Relaxed structures from a DFT study of interstitial F at the coincidence interface of NiAl(110) with Si-terminated 3C-SiC(111)

They can include metastable forms and reference structures, such as a clean host or a free molecule. Learned potentials proposed many of the starting structures, and made any amorphous part.

A slab (Al60C56FNi60Si56, net moment 13.5 μB), relaxed in r2SCAN with the first 48 atoms held:
233
Lattice="0 8.0993 0 -14.3177 0 0 0 0 33.24" pbc="T T F"
Si -14.271 0.016 14.029
Si -2.995 0.574 14.04
Si -0.983 2.911 14
Si -4.018 3.498 13.998
Si -13.252 5.197 14.044
Si -1.98 5.768 14.022
Si -5.034 6.35 14.031
Si -8.126 6.944 14.022
Si -6.059 1.154 14.105
Si -9.154 1.729 14.142
Si -12.248 2.318 14.051
Si -7.07 4.089 14.058
Si -10.185 4.643 14.057
Si -11.228 7.547 14.056
C -2.678 2.324 14.635
C -5.705 2.917 14.592
C -0.622 4.632 14.622
C -3.672 5.217 14.618
C -12.92 6.954 14.571
C -1.64 7.537 14.625
C -4.682 0.003 14.721
C -10.888 1.192 14.744
C -13.958 1.771 14.692
C -8.787 3.513 14.713
C -11.867 4.051 14.686
C -6.752 5.821 14.674
C -9.829 6.373 14.699
C -7.776 0.564 14.789
Al -10.721 2.905 16.445
Ni -0.546 0.825 16.458
Ni -3.714 1.017 16.47
Al -13.605 2.851 16.503
Al -2.242 3.004 16.506
Al -5.167 3.062 16.527
Ni -9.293 4.966 16.465
Al -13.447 6.874 16.506
Al -2.092 6.977 16.52
Al -7.948 3.015 16.563
Ni -12.108 4.766 16.646
Ni -0.666 4.854 16.634
Ni -3.642 5.084 16.633
Ni -6.503 5.178 16.638
Al -10.624 6.894 16.598
Al -7.863 7.052 16.592
Al -5.022 7.127 16.579
Ni -11.882 0.852 16.651
Ni -6.678 0.978 16.685
Ni -9.283 0.918 16.761
Si -3.043 0.544 6.5
Si -6.114 1.128 6.512
Si -9.175 1.709 6.521
Si -12.237 2.284 6.515
Si -0.993 2.858 6.504
Si -4.071 3.438 6.506
Si -7.136 4.019 6.519
Si -10.193 4.599 6.524
Si -13.256 5.174 6.511
Si -2.016 5.751 6.499
Si -5.091 6.333 6.503
Si -8.154 6.916 6.517
Si -11.215 7.493 6.516
Si -14.284 8.065 6.504
C -7.809 0.559 7.125
C -10.873 1.136 7.126
C -13.941 1.709 7.106
C -2.697 2.289 7.099
C -5.767 2.87 7.12
C -8.83 3.449 7.134
C -11.892 4.026 7.124
C -0.644 4.603 7.098
C -3.719 5.183 7.098
C -6.787 5.764 7.114
C -9.85 6.344 7.125
C -12.915 6.918 7.112
C -1.67 7.495 7.097
C -4.743 8.076 7.104
Si -7.803 0.566 9.028
Si -10.869 1.142 9.028
Si -13.94 1.716 9.009
Si -2.695 2.296 9.003
Si -5.763 2.876 9.024
Si -8.824 3.454 9.037
Si -11.888 4.032 9.027
Si -0.64 4.611 9.002
Si -3.714 5.191 9.002
Si -6.781 5.772 9.017
Si -9.845 6.351 9.028
Si -12.912 6.924 9.015
Si -1.667 7.501 9.002
Si -4.737 8.082 9.009
C -12.569 0.569 9.634
C -1.327 1.146 9.613
C -4.396 1.723 9.628
C -13.592 3.458 9.622
C -2.343 4.041 9.605
C -5.414 4.623 9.625
C -8.479 5.202 9.642
C -11.542 5.778 9.64
C -0.294 6.355 9.62
C -3.367 6.934 9.617
C -6.436 7.514 9.634
C -9.501 8.096 9.649
C -7.46 2.304 9.66
C -10.522 2.881 9.658
Si -9.499 0.006 11.547
Si -12.573 0.575 11.53
Si -1.327 1.154 11.508
Si -4.392 1.73 11.529
Si -13.593 3.47 11.517
Si -2.339 4.053 11.498
Si -5.405 4.628 11.521
Si -8.472 5.2 11.536
Si -11.544 5.78 11.538
Si -0.29 6.361 11.52
Si -3.358 6.941 11.515
Si -6.425 7.523 11.53
Si -7.451 2.308 11.567
Si -10.519 2.886 11.561
C -14.276 0.018 12.13
C -3.024 0.584 12.137
C -0.978 2.897 12.111
C -4.033 3.479 12.106
C -13.239 5.202 12.132
C -1.989 5.793 12.116
C -5.059 6.376 12.135
C -8.129 6.953 12.147
C -6.089 1.149 12.18
C -9.153 1.736 12.214
C -12.23 2.316 12.158
C -7.105 4.06 12.154
C -10.169 4.632 12.162
C -11.192 7.531 12.16
Al -2.143 0.927 18.433
Ni -0.65 6.975 18.449
Al -13.552 0.881 18.5
Al -5.046 0.972 18.54
Ni -0.726 2.915 18.513
Ni -6.507 3.006 18.519
Ni -3.641 2.976 18.471
Al -2.145 4.974 18.546
Ni -12.102 6.943 18.513
Ni -3.561 7.025 18.527
Ni -12.132 2.876 18.554
Ni -9.33 2.938 18.552
Al -13.568 4.924 18.566
Al -10.7 4.936 18.571
Al -7.903 4.995 18.578
Al -5.037 5.017 18.578
Ni -9.275 7.006 18.615
Ni -6.456 7.057 18.617
Al -10.701 0.898 18.683
Al -7.894 0.95 18.704
Ni -3.565 0.914 20.501
Ni -0.716 0.932 20.483
Al -2.157 2.938 20.54
Al -2.125 7.003 20.542
Ni -12.177 0.932 20.608
Ni -6.429 0.906 20.647
Al -13.603 2.936 20.565
Al -10.731 2.944 20.617
Al -5.017 2.945 20.569
Al -7.873 2.955 20.617
Ni -12.165 4.961 20.574
Ni -9.303 4.975 20.581
Ni -6.442 4.98 20.579
Ni -3.569 4.969 20.575
Ni -0.712 4.966 20.568
Al -13.591 6.994 20.553
Al -10.737 6.987 20.623
Al -4.991 7.005 20.598
Ni -9.3 0.917 20.718
Al -7.869 6.995 20.651
Al -13.626 0.919 22.581
Al -4.988 0.919 22.617
Al -2.14 0.919 22.55
Ni -12.186 2.942 22.633
Ni -6.425 2.933 22.636
Ni -3.563 2.946 22.601
Ni -0.719 2.949 22.608
Al -13.601 4.972 22.591
Al -10.743 4.97 22.604
Al -7.869 4.965 22.617
Al -4.998 4.964 22.593
Al -2.14 4.968 22.588
Ni -12.189 7.008 22.625
Ni -3.558 6.988 22.619
Ni -0.718 6.987 22.595
Al -10.746 0.92 22.663
Al -7.851 0.919 22.687
Ni -9.299 2.931 22.655
Ni -9.301 7.007 22.673
Ni -6.423 6.992 22.664
Ni -12.206 0.919 24.622
Ni -3.544 0.918 24.598
Ni -0.724 0.919 24.595
Al -13.616 2.943 24.634
Al -10.754 2.941 24.639
Al -4.983 2.94 24.622
Al -2.14 2.943 24.623
Ni -12.185 4.961 24.615
Ni -9.321 4.968 24.595
Ni -6.41 4.973 24.596
Ni -3.559 4.971 24.615
Ni -0.716 4.961 24.613
Al -13.615 6.989 24.629
Al -10.762 6.991 24.639
Al -4.977 6.996 24.636
Al -2.131 6.991 24.626
Ni -9.28 0.914 24.724
Ni -6.441 0.914 24.718
Al -7.862 2.956 24.672
Al -7.865 6.979 24.688
Ni -3.557 2.948 26.542
Ni -0.721 2.943 26.549
Ni -9.353 2.952 26.53
Ni -6.374 2.957 26.528
Ni -12.195 6.986 26.55
Ni -9.365 6.978 26.536
Ni -6.368 6.979 26.538
Ni -0.715 6.988 26.548
Ni -12.191 2.941 26.55
Ni -3.547 6.987 26.55
Al -13.62 0.916 26.744
Al -10.786 0.916 26.742
Al -4.948 0.918 26.74
Al -2.133 0.918 26.741
Al -13.606 4.965 26.741
Al -10.751 4.963 26.747
Al -7.868 4.966 26.714
Al -4.988 4.966 26.747
Al -2.137 4.966 26.741
Al -7.865 0.917 26.981
F -7.862 0.911 28.662
